Relaxed structures from a DFT study of these cases:
- the etch step (*Si)2(*SiH)GeH + H(g) → (*Si)2GeH2 + *SiH• (H• breaking the Ge-Si dimer bond, from the Ge side) on Si0.5Ge0.5(100)-(2×1), with one H on each dimer atom
- the etch step H(g) → H (on its neighbour Si), with the surface's Ge-Si parted (the first reaction of H• near the Ge-Si dimer bond of (*Si)2(*SiH)GeH) on Si0.5Ge0.5(100)-(2×1), with one H on each dimer atom

They can include metastable forms and reference structures, such as a clean host or a free molecule. Learned potentials proposed many of the starting structures, and made any amorphous part.

A slab (Ge28H25Si28, net moment 1 μB), relaxed in r2SCAN+rVV10 with the first 32 atoms held:
81
Lattice="11.0667 0 0 0 11.0667 0 0 0 25" pbc="T T F"
H 3.598 0.842 6.015
H 9.121 0.841 6.006
H 4.704 1.916 6.021
H 10.257 1.954 6.036
H 0.807 3.582 6.037
H 6.372 3.599 6.017
H 1.93 4.685 6.029
H 7.483 4.721 6.046
H 9.133 6.326 6.044
H 3.584 6.371 6
H 4.724 7.488 6.036
H 10.237 7.505 6.044
H 0.831 9.102 6.049
H 6.342 9.119 6.042
H 1.928 10.234 6.017
H 7.467 10.225 6.018
Ge 2.767 0 6.959
Ge 8.3 0 6.959
Si 0 2.767 6.959
Ge 5.533 2.767 6.959
Ge 2.767 5.533 6.959
Si 8.3 5.533 6.959
Si 0 8.3 6.959
Si 5.533 8.3 6.959
Si 1.383 1.383 8.343
Ge 6.917 1.383 8.343
Si 4.15 4.15 8.343
Ge 9.683 4.15 8.343
Si 1.383 6.917 8.343
Si 6.917 6.917 8.343
Ge 4.15 9.683 8.343
Ge 9.683 9.683 8.343
Si 2.724 2.807 9.673
Si 0.053 5.51 9.704
Ge 5.552 5.526 9.721
Ge 2.736 8.285 9.742
Si 8.255 8.306 9.69
Si 5.549 11.047 9.713
Ge 0.004 0.027 9.759
Ge 8.326 2.758 9.787
Ge 4.116 1.383 10.982
Ge 9.664 6.899 10.982
Si 1.369 4.126 11.137
Si 6.956 4.186 11.101
Si 1.37 9.677 11.096
Si 9.714 1.396 11.187
Ge 4.166 6.923 11.179
Ge 6.903 9.67 11.172
Ge 5.537 2.777 12.362
Si 8.317 5.583 12.415
Ge 11.007 8.289 12.422
Si 2.764 11.052 12.355
Si 0.032 2.732 12.548
Ge 8.347 0.022 12.605
Ge 2.759 5.5 12.583
Si 5.51 8.298 12.614
Si 1.457 1.285 13.815
Si 4.078 9.774 13.833
Ge 6.828 1.438 13.926
Ge 4.228 4.081 13.939
Ge 9.652 4.195 13.852
Si 6.955 6.869 13.853
Ge 1.321 6.971 13.931
Si 9.751 9.653 13.917
Si 4.991 0.46 15.102
Ge 3.256 2.184 15.133
Si 6.064 5.078 15.114
Ge 2.266 8.881 15.127
Si 0.507 10.597 15.074
Ge 7.774 3.319 15.16
Si 11.057 5.514 15.229
Ge 8.262 8.328 15.232
H 7.284 9.283 15.937
H 0.86 4.627 16.068
H 9.001 7.547 16.324
H 5.334 0.056 16.496
H 5.716 5.476 16.511
H 0.172 11.014 16.468
H 2.831 2.523 16.57
H 8.176 2.976 16.604
H 2.666 8.546 16.573

A slab (Ge28H25Si28, net moment 1 μB), relaxed in r2SCAN+rVV10 with the first 32 atoms held:
81
Lattice="11.0667 0 0 0 11.0667 0 0 0 25" pbc="T T F"
H 3.598 0.842 6.015
H 9.121 0.841 6.005
H 4.704 1.916 6.021
H 10.257 1.954 6.036
H 0.807 3.582 6.037
H 6.372 3.599 6.016
H 1.93 4.685 6.029
H 7.483 4.721 6.046
H 9.133 6.326 6.044
H 3.584 6.371 6
H 4.724 7.489 6.036
H 10.237 7.505 6.044
H 0.831 9.102 6.049
H 6.342 9.119 6.042
H 1.928 10.234 6.016
H 7.467 10.225 6.018
Ge 2.767 0 6.959
Ge 8.3 0 6.959
Si 0 2.767 6.959
Ge 5.533 2.767 6.959
Ge 2.767 5.533 6.959
Si 8.3 5.533 6.959
Si 0 8.3 6.959
Si 5.533 8.3 6.959
Si 1.383 1.383 8.343
Ge 6.917 1.383 8.343
Si 4.15 4.15 8.343
Ge 9.683 4.15 8.343
Si 1.383 6.917 8.343
Si 6.917 6.917 8.343
Ge 4.15 9.683 8.343
Ge 9.683 9.683 8.343
Si 2.724 2.807 9.674
Si 0.053 5.51 9.704
Ge 5.552 5.526 9.721
Ge 2.737 8.285 9.742
Si 8.255 8.306 9.689
Si 5.549 11.047 9.713
Ge 0.005 0.027 9.759
Ge 8.326 2.758 9.787
Ge 4.116 1.383 10.983
Ge 9.664 6.899 10.982
Si 1.369 4.126 11.137
Si 6.957 4.187 11.101
Si 1.37 9.677 11.096
Si 9.715 1.396 11.187
Ge 4.166 6.923 11.179
Ge 6.903 9.67 11.171
Ge 5.537 2.778 12.362
Si 8.317 5.583 12.415
Ge 11.007 8.289 12.422
Si 2.764 11.052 12.355
Si 0.031 2.733 12.548
Ge 8.347 0.023 12.604
Ge 2.758 5.501 12.584
Si 5.51 8.299 12.614
Si 1.456 1.285 13.815
Si 4.078 9.774 13.833
Ge 6.828 1.439 13.925
Ge 4.228 4.081 13.939
Ge 9.653 4.197 13.853
Si 6.955 6.87 13.853
Ge 1.32 6.971 13.931
Si 9.751 9.653 13.916
Si 4.991 0.46 15.101
Ge 3.256 2.183 15.132
Si 6.063 5.079 15.114
Ge 2.266 8.881 15.127
Si 0.507 10.597 15.074
Ge 7.774 3.32 15.16
Si 11.059 5.513 15.233
Ge 8.265 8.326 15.233
H 7.289 9.277 15.946
H 0.87 4.617 16.053
H 9.01 7.538 16.317
H 5.335 0.056 16.495
H 5.716 5.478 16.51
H 0.172 11.013 16.469
H 2.832 2.523 16.569
H 8.176 2.977 16.604
H 2.666 8.545 16.573
